Relaxed surfaces of N31Ti30 (P3m1)

Miller indices refer to the conventional cell with roughly a = 3.0 Å, c = 74.6 Å. A slab's termination, or an adsorbate's site, needn't be the most stable one. Unless it was free, the lattice is the bulk crystal's, which may come from another functional.

A (0001) slab (31 N and 30 Ti atoms), relaxed in r2SCAN with the first 53 atoms held:
61
Lattice="2.9917 0 0 -1.4959 2.5909 0 0 0 87.9391" pbc="T T F"
N 0 1.727 12.16
Ti 1.496 0.864 13.378
N 0 0 14.597
Ti 0 1.727 15.814
N 1.496 0.864 17.044
Ti 0 0 18.271
N 0 1.727 19.488
Ti 1.496 0.864 20.709
N 0 0 21.935
Ti 0 1.727 23.158
N 1.496 0.864 24.379
Ti 0 0 25.601
N 0 1.727 26.823
Ti 1.496 0.864 28.047
N 0 0 29.269
Ti 0 1.727 30.489
N 1.496 0.864 31.712
Ti 0 0 32.937
N 0 1.727 34.158
Ti 1.496 0.864 35.378
N 0 0 36.601
Ti 0 1.727 37.826
N 1.496 0.864 39.046
Ti 0 0 40.264
N 0 1.727 41.49
Ti 1.496 0.864 42.716
N 0 0 43.934
Ti 0 1.727 45.153
N 1.496 0.864 46.378
Ti 0 0 47.603
N 0 1.727 48.822
Ti 1.496 0.864 50.042
N 0 0 51.267
Ti 0 1.727 52.489
N 1.496 0.864 53.709
Ti 0 0 54.932
N 0 1.727 56.154
Ti 1.496 0.864 57.377
N 0 0 58.599
Ti 0 1.727 59.819
N 1.496 0.864 61.043
Ti 0 0 62.266
N 0 1.727 63.488
Ti 1.496 0.864 64.709
N 0 0 65.933
Ti 0 1.727 67.154
N 1.496 0.864 68.378
Ti 0 0 69.603
N 0 1.727 70.82
Ti 1.496 0.864 72.041
N 0 0 73.28
Ti 0 1.727 74.493
N 1.496 0.864 75.682
N 0 0 7.499
Ti 0 1.727 8.256
N 1.496 0.864 9.798
Ti 0 0 10.92
Ti 0 0 77.013
N 1.496 0.864 78.181
Ti 0 1.727 79.717
N 0 0 80.477

A (01-16) slab (155 N and 150 Ti atoms), relaxed in r2SCAN with the first 114 atoms held:
305
Lattice="2.9917 0 0 0 76.234 0 0 0 27.4016" pbc="T T F"
Ti 1.496 12.514 11.402
N 0 33.739 11.392
Ti 1.496 54.959 11.383
N 1.496 28.776 11.543
Ti 0 49.997 11.534
Ti 0 7.546 11.555
Ti 1.496 2.578 11.707
N 0 23.815 11.695
Ti 1.496 45.036 11.685
N 0 66.27 11.673
N 1.496 18.852 11.846
Ti 0 40.076 11.836
N 1.496 61.295 11.827
N 0 13.89 11.997
Ti 1.496 35.115 11.987
N 0 56.331 11.979
N 1.496 8.926 12.149
Ti 0 30.152 12.139
N 1.496 51.369 12.13
N 0 3.968 12.3
Ti 1.496 25.189 12.29
N 0 46.406 12.282
Ti 1.496 67.634 12.271
N 0 71.507 12.347
Ti 0 20.226 12.442
N 1.496 41.445 12.433
Ti 0 62.67 12.423
N 1.496 75.317 12.435
Ti 1.496 15.264 12.593
N 0 36.484 12.584
Ti 1.496 57.703 12.575
Ti 0 10.304 12.744
N 1.496 31.523 12.736
Ti 0 52.739 12.727
N 1.496 73.954 12.719
Ti 1.496 5.337 12.897
N 0 26.561 12.887
Ti 1.496 47.779 12.878
N 0 68.973 12.874
Ti 0 0.368 13.05
N 1.496 21.599 13.038
Ti 0 42.816 13.03
N 1.496 64.037 13.02
N 0 16.635 13.19
Ti 1.496 37.853 13.181
N 0 59.077 13.171
N 1.496 11.671 13.342
Ti 0 32.891 13.333
N 1.496 54.114 13.323
N 0 6.706 13.494
Ti 1.496 27.931 13.484
N 0 49.152 13.474
Ti 1.496 70.43 13.453
N 1.496 1.736 13.647
Ti 0 22.969 13.635
N 1.496 44.191 13.626
Ti 0 65.409 13.617
Ti 1.496 18.007 13.786
N 0 39.229 13.777
Ti 1.496 60.449 13.768
Ti 0 73.006 13.799
Ti 0 13.042 13.938
N 1.496 34.267 13.928
Ti 0 55.487 13.919
Ti 1.496 8.075 14.091
N 0 29.305 14.08
Ti 1.496 50.525 14.07
Ti 0 3.106 14.244
N 1.496 24.343 14.231
Ti 0 45.564 14.222
N 1.496 66.798 14.21
N 0 19.38 14.383
Ti 1.496 40.604 14.373
N 0 61.823 14.364
N 1.496 14.418 14.534
Ti 0 35.644 14.524
N 1.496 56.86 14.515
N 0 9.455 14.686
Ti 1.496 30.68 14.675
N 0 51.897 14.667
N 1.496 4.497 14.836
Ti 0 25.718 14.827
N 1.496 46.934 14.818
Ti 0 68.162 14.808
N 1.496 72.036 14.883
Ti 1.496 20.754 14.979
N 0 41.973 14.97
Ti 1.496 63.198 14.959
N 0 75.846 14.972
Ti 0 15.792 15.13
N 1.496 37.012 15.121
Ti 0 58.232 15.112
Ti 1.496 10.832 15.281
N 0 32.051 15.272
Ti 1.496 53.268 15.264
N 0 74.482 15.256
Ti 0 5.865 15.433
N 1.496 27.09 15.423
Ti 0 48.307 15.415
N 1.496 69.502 15.411
Ti 1.496 0.896 15.586
N 0 22.127 15.575
Ti 1.496 43.344 15.566
N 0 64.566 15.557
N 1.496 17.164 15.727
Ti 0 38.381 15.718
N 1.496 59.605 15.708
N 0 12.199 15.878
Ti 1.496 33.42 15.869
N 0 54.642 15.859
N 1.496 7.235 16.03
Ti 0 28.46 16.02
N 1.496 49.68 16.011
Ti 0 70.958 15.99
N 1.496 72.567 7.324
Ti 0 61.768 7.561
Ti 1.496 14.326 7.73
N 0 35.661 7.711
Ti 1.496 56.725 7.707
N 1.496 73.871 7.748
Ti 0 9.313 7.88
N 1.496 30.683 7.863
Ti 0 51.753 7.856
N 1.496 63.047 7.903
Ti 1.496 4.313 8.038
N 0 25.714 8.015
Ti 1.496 46.793 8.007
N 0 58.016 8.036
N 0 68.327 8.04
N 0 15.598 8.071
N 1.496 10.597 8.21
N 1.496 20.734 8.162
Ti 1.496 36.747 8.217
Ti 0 41.829 8.168
N 1.496 53.041 8.195
Ti 0 75.299 8.181
N 0 48.08 8.343
N 0 5.614 8.363
Ti 0 31.763 8.369
N 1.496 0.51 8.524
Ti 1.496 26.791 8.52
N 1.496 43.121 8.501
Ti 1.496 69.284 8.588
Ti 0 72.391 8.579
Ti 0 21.813 8.676
N 0 38.243 8.705
Ti 1.496 59.327 8.705
Ti 0 64.342 8.678
Ti 0 11.91 8.896
Ti 1.496 16.895 8.851
N 1.496 33.237 8.897
Ti 0 54.344 8.875
N 0 28.268 9.05
Ti 1.496 49.38 9.028
Ti 0 1.855 9.099
Ti 1.496 6.911 9.052
N 1.496 65.729 9.134
N 1.496 23.296 9.199
Ti 0 44.423 9.181
N 0 18.274 9.304
Ti 0 34.561 9.291
Ti 1.496 39.466 9.316
N 0 60.785 9.26
N 1.496 13.355 9.447
Ti 1.496 29.585 9.449
N 1.496 55.792 9.434
N 0 8.37 9.603
Ti 0 24.611 9.604
N 0 50.824 9.587
Ti 0 67.075 9.62
N 1.496 3.378 9.729
Ti 1.496 19.621 9.74
N 1.496 45.863 9.738
N 1.496 71.044 9.68
N 0 40.913 9.898
Ti 1.496 62.147 9.916
N 1.496 35.957 10.033
Ti 0 14.708 10.084
Ti 0 57.168 10.069
N 0 74.806 10.054
Ti 1.496 9.75 10.24
N 0 30.991 10.185
Ti 1.496 52.193 10.223
N 1.496 26.025 10.337
N 0 73.463 10.294
Ti 0 4.763 10.391
Ti 0 47.234 10.373
N 1.496 68.458 10.384
N 0 21.046 10.488
Ti 1.496 42.288 10.539
N 0 63.534 10.503
N 1.496 58.566 10.626
Ti 1.496 76.116 10.593
N 1.496 16.109 10.676
Ti 0 37.35 10.71
N 0 11.147 10.809
N 0 53.589 10.792
Ti 1.496 32.396 10.864
N 1.496 48.628 10.945
N 1.496 6.167 10.962
Ti 0 27.434 11.016
Ti 0 69.94 10.953
N 0 1.225 11.109
N 0 43.672 11.1
Ti 1.496 64.9 11.128
Ti 1.496 22.468 11.166
N 1.496 38.719 11.241
Ti 0 59.952 11.186
Ti 1.496 72.426 11.242
Ti 0 17.492 11.309
Ti 1.496 65.932 16.093
N 0 2.257 16.171
Ti 1.496 23.474 16.212
N 0 44.693 16.172
Ti 0 60.953 16.235
Ti 0 18.519 16.262
N 1.496 39.737 16.312
Ti 1.496 73.565 16.298
Ti 1.496 13.546 16.407
Ti 1.496 55.986 16.385
N 0 34.784 16.454
Ti 0 51.021 16.537
Ti 0 8.57 16.555
N 1.496 29.829 16.609
Ti 1.496 3.613 16.721
Ti 1.496 46.052 16.689
N 0 67.304 16.715
N 0 24.858 16.774
Ti 0 41.104 16.844
N 1.496 19.901 16.899
N 1.496 62.369 16.912
Ti 1.496 36.169 17.015
N 0 14.966 17.084
N 0 57.395 17.065
N 1.496 9.985 17.233
Ti 0 31.222 17.181
N 1.496 52.428 17.216
Ti 1.496 26.257 17.334
Ti 1.496 68.682 17.318
N 0 5.012 17.389
N 0 47.459 17.367
N 0 72.556 17.406
N 1.496 0.116 17.536
Ti 0 21.296 17.492
N 1.496 42.495 17.524
N 0 37.543 17.656
Ti 0 63.787 17.65
Ti 1.496 16.389 17.832
N 1.496 32.593 17.816
Ti 1.496 58.808 17.798
Ti 0 1.508 18
Ti 0 11.399 17.967
N 0 27.63 17.968
Ti 0 53.837 17.951
N 0 70.025 18.005
Ti 1.496 6.409 18.144
N 1.496 22.649 18.141
Ti 1.496 48.866 18.102
N 1.496 65.133 18.094
N 1.496 75.079 18.066
Ti 1.496 38.988 18.237
N 0 60.12 18.202
N 0 17.734 18.268
Ti 0 43.89 18.267
N 1.496 12.714 18.373
Ti 0 34.034 18.373
N 1.496 55.15 18.352
N 0 7.732 18.528
Ti 1.496 29.075 18.526
N 0 50.183 18.503
Ti 0 66.499 18.548
Ti 1.496 71.506 18.459
N 1.496 2.709 18.721
Ti 1.496 19.112 18.723
Ti 0 24.099 18.694
N 1.496 45.215 18.658
Ti 1.496 61.603 18.727
N 0 40.21 18.85
Ti 0 14.197 18.896
Ti 0 56.629 18.882
Ti 0 73.87 18.895
Ti 1.496 9.217 19.049
Ti 1.496 51.659 19.034
N 1.496 35.335 19.053
Ti 0 4.201 19.196
N 0 30.375 19.21
Ti 0 46.689 19.184
N 0 62.68 19.237
Ti 1.496 41.704 19.34
N 1.496 67.783 19.338
N 1.496 15.276 19.41
N 1.496 25.412 19.367
Ti 0 36.626 19.386
N 1.496 57.705 19.387
N 0 20.403 19.505
Ti 1.496 31.662 19.547
N 0 52.736 19.538
N 0 10.293 19.555
N 1.496 5.3 19.706
Ti 0 26.699 19.698
N 1.496 47.769 19.689
Ti 0 69.03 19.691
N 1.496 72.907 19.694
Ti 1.496 21.676 19.849
N 0 42.789 19.846

A (01-16) slab (155 N and 150 Ti atoms), relaxed in r2SCAN with the first 114 atoms held:
305
Lattice="2.9917 0 0 0 76.234 0 0 0 27.3804" pbc="T T F"
Ti 0 15.156 11.39
N 1.496 36.38 11.38
Ti 0 57.601 11.37
Ti 1.496 10.188 11.542
N 0 31.418 11.531
Ti 1.496 52.639 11.522
Ti 0 5.219 11.695
N 1.496 26.456 11.682
Ti 0 47.677 11.673
N 1.496 68.911 11.661
N 0 21.494 11.834
Ti 1.496 42.717 11.824
N 0 63.937 11.815
N 1.496 16.532 11.985
Ti 0 37.757 11.975
N 1.496 58.973 11.967
N 0 11.568 12.137
Ti 1.496 32.794 12.127
N 0 54.01 12.118
N 1.496 6.61 12.288
Ti 0 27.831 12.278
N 1.496 49.048 12.27
Ti 0 70.275 12.259
N 1.496 74.149 12.334
N 0 1.725 12.423
Ti 1.496 22.867 12.43
N 0 44.087 12.421
Ti 1.496 65.312 12.411
Ti 0 17.906 12.581
N 1.496 39.126 12.572
Ti 0 60.345 12.563
N 0 0.361 12.707
Ti 1.496 12.945 12.732
N 0 34.164 12.723
Ti 1.496 55.381 12.715
Ti 0 7.978 12.885
N 1.496 29.203 12.875
Ti 0 50.421 12.866
N 1.496 71.615 12.862
Ti 1.496 3.01 13.038
N 0 24.24 13.026
Ti 1.496 45.457 13.018
N 0 66.679 13.008
N 1.496 19.277 13.178
Ti 0 40.495 13.169
N 1.496 61.719 13.159
N 0 14.313 13.33
Ti 1.496 35.533 13.321
N 0 56.756 13.311
Ti 0 73.071 13.441
N 1.496 9.348 13.482
Ti 0 30.573 13.471
N 1.496 51.793 13.462
N 0 4.378 13.635
Ti 1.496 25.611 13.623
N 0 46.833 13.613
Ti 1.496 68.05 13.605
Ti 0 20.649 13.774
N 1.496 41.871 13.765
Ti 0 63.09 13.756
Ti 1.496 75.647 13.787
Ti 1.496 15.684 13.926
N 0 36.909 13.916
Ti 1.496 58.129 13.907
Ti 0 10.716 14.079
N 1.496 31.946 14.068
Ti 0 53.167 14.058
Ti 1.496 5.748 14.232
N 0 26.985 14.219
Ti 1.496 48.206 14.21
N 0 69.44 14.198
N 1.496 22.022 14.37
Ti 0 43.246 14.361
N 1.496 64.465 14.352
N 0 17.06 14.522
Ti 1.496 38.285 14.512
N 0 59.501 14.503
N 1.496 12.096 14.674
Ti 0 33.322 14.663
N 1.496 54.539 14.655
N 0 7.138 14.824
Ti 1.496 28.359 14.815
N 0 49.576 14.806
Ti 1.496 70.804 14.796
Ti 0 65.84 14.947
N 0 74.677 14.871
N 1.496 2.254 14.959
Ti 0 23.396 14.966
N 1.496 44.615 14.957
Ti 1.496 18.434 15.118
N 0 39.654 15.109
Ti 1.496 60.873 15.1
N 1.496 0.89 15.243
Ti 0 13.474 15.269
N 1.496 34.693 15.26
Ti 0 55.909 15.251
Ti 1.496 8.507 15.421
N 0 29.731 15.411
Ti 1.496 50.949 15.402
N 0 72.143 15.399
N 1.496 67.207 15.545
Ti 0 3.538 15.574
N 1.496 24.769 15.563
Ti 0 45.986 15.554
N 0 19.805 15.714
Ti 1.496 41.023 15.706
N 0 62.247 15.696
N 1.496 57.284 15.847
N 1.496 14.841 15.866
Ti 0 36.061 15.857
N 0 9.876 16.018
Ti 1.496 31.101 16.008
N 0 52.322 15.999
Ti 1.496 73.6 15.978
N 0 75.214 7.311
Ti 1.496 21.942 7.559
N 0 0.284 7.735
Ti 0 16.918 7.712
N 1.496 38.302 7.699
Ti 0 59.419 7.703
Ti 1.496 54.407 7.847
Ti 1.496 11.943 7.865
N 0 23.215 7.903
N 0 33.322 7.851
Ti 0 6.953 8.025
N 1.496 18.204 8.041
N 1.496 28.342 7.998
Ti 0 49.437 7.996
N 1.496 60.694 8.043
N 1.496 70.985 8.034
N 0 65.851 8.133
Ti 1.496 1.711 8.168
N 0 13.231 8.199
Ti 0 39.388 8.206
Ti 1.496 44.471 8.156
N 0 55.691 8.182
N 1.496 50.724 8.331
N 1.496 8.254 8.35
Ti 1.496 34.401 8.357
N 0 3.154 8.513
Ti 0 29.421 8.512
N 0 45.763 8.489
Ti 1.496 66.944 8.648
Ti 0 71.944 8.572
Ti 1.496 75.038 8.567
Ti 0 19.518 8.715
Ti 1.496 24.507 8.686
N 1.496 40.885 8.692
Ti 0 61.988 8.82
Ti 1.496 14.535 8.885
N 0 35.878 8.885
Ti 1.496 57.004 8.862
Ti 0 9.55 9.04
N 1.496 30.902 9.035
Ti 0 52.025 9.016
Ti 1.496 4.5 9.087
N 0 25.884 9.141
Ti 1.496 47.065 9.169
N 0 68.418 9.169
N 1.496 20.969 9.267
Ti 1.496 37.2 9.277
Ti 0 42.107 9.304
N 1.496 63.373 9.271
N 0 15.984 9.44
Ti 0 32.22 9.437
N 0 58.445 9.418
N 1.496 11.008 9.592
Ti 1.496 27.231 9.577
N 1.496 53.469 9.574
Ti 1.496 69.751 9.627
N 0 6.02 9.718
N 0 48.505 9.726
Ti 0 64.729 9.691
N 0 73.695 9.669
Ti 0 22.323 9.917
N 1.496 43.554 9.885
N 1.496 1.217 10.041
N 0 38.598 10.021
Ti 1.496 17.36 10.073
Ti 1.496 59.799 10.055
Ti 0 12.386 10.227
N 1.496 33.63 10.173
Ti 0 54.84 10.211
N 0 28.653 10.324
N 1.496 76.108 10.283
Ti 1.496 7.405 10.38
Ti 1.496 49.876 10.36
N 0 71.117 10.376
N 1.496 23.719 10.51
Ti 0 44.929 10.526
N 1.496 66.147 10.451
Ti 0 2.525 10.581
N 0 18.76 10.634
N 0 61.2 10.645
Ti 1.496 39.993 10.698
N 1.496 13.784 10.799
N 1.496 56.236 10.777
Ti 0 35.038 10.851
N 0 51.27 10.932
Ti 1.496 72.586 10.943
N 0 8.808 10.95
Ti 1.496 30.073 11.002
N 1.496 3.868 11.097
Ti 0 25.1 11.146
N 1.496 46.314 11.087
Ti 0 67.555 11.131
Ti 1.496 20.145 11.197
N 0 41.36 11.229
Ti 0 75.071 11.231
Ti 1.496 62.584 11.277
Ti 0 26.126 16.099
N 1.496 4.899 16.159
Ti 1.496 21.151 16.242
N 1.496 47.334 16.161
Ti 1.496 63.606 16.23
Ti 0 68.559 16.174
N 0 42.379 16.301
Ti 0 76.213 16.286
Ti 0 16.186 16.393
N 1.496 37.425 16.443
Ti 0 58.63 16.375
Ti 1.496 11.212 16.542
Ti 1.496 53.663 16.525
N 0 32.466 16.6
Ti 0 6.255 16.709
N 1.496 27.508 16.732
Ti 0 48.692 16.677
N 1.496 69.937 16.731
Ti 1.496 43.745 16.833
N 0 22.573 16.921
N 0 64.98 16.866
Ti 0 38.81 17.004
N 1.496 17.594 17.071
N 1.496 60.049 17.053
N 0 12.625 17.221
Ti 1.496 33.858 17.169
N 0 55.073 17.204
Ti 0 28.908 17.324
Ti 0 71.313 17.307
N 1.496 7.654 17.378
N 1.496 50.101 17.355
N 1.496 75.203 17.394
N 0 2.76 17.522
N 0 45.136 17.512
Ti 1.496 66.371 17.461
N 1.496 40.184 17.644
Ti 1.496 23.998 17.668
Ti 0 19.008 17.805
N 0 35.231 17.805
Ti 0 61.47 17.798
Ti 1.496 56.485 17.94
Ti 1.496 4.151 17.987
Ti 1.496 14.034 17.955
N 1.496 30.259 17.961
N 1.496 72.678 17.983
N 0 1.491 18.054
Ti 0 9.048 18.132
N 0 25.343 18.104
Ti 0 51.51 18.091
N 0 67.719 18.103
N 1.496 20.322 18.21
Ti 0 41.628 18.226
N 1.496 62.815 18.236
Ti 1.496 46.531 18.255
N 0 57.799 18.342
N 0 15.348 18.359
Ti 1.496 36.671 18.36
Ti 0 74.16 18.44
N 1.496 10.372 18.516
Ti 0 31.699 18.515
N 1.496 52.826 18.492
Ti 1.496 26.722 18.557
N 0 47.856 18.646
N 0 5.351 18.71
Ti 0 21.806 18.733
Ti 0 64.19 18.691
Ti 1.496 69.156 18.652
N 1.496 42.851 18.838
Ti 1.496 0.285 18.884
Ti 1.496 16.828 18.888
Ti 1.496 59.282 18.866
Ti 0 11.855 19.038
N 0 37.974 19.04
Ti 0 54.304 19.021
Ti 1.496 6.842 19.185
N 1.496 22.884 19.246
N 1.496 33.008 19.2
Ti 1.496 49.331 19.171
N 0 28.017 19.337
Ti 0 44.345 19.328
N 0 70.453 19.345
N 0 17.904 19.393
Ti 1.496 39.266 19.374
N 0 60.36 19.379
N 1.496 12.931 19.543
Ti 0 34.292 19.532
N 1.496 55.381 19.526
N 1.496 65.481 19.476
N 0 7.942 19.694
Ti 1.496 29.289 19.678
N 0 50.412 19.676
Ti 1.496 71.717 19.683
N 0 75.553 19.682
N 1.496 45.43 19.834
Ti 0 66.752 19.82
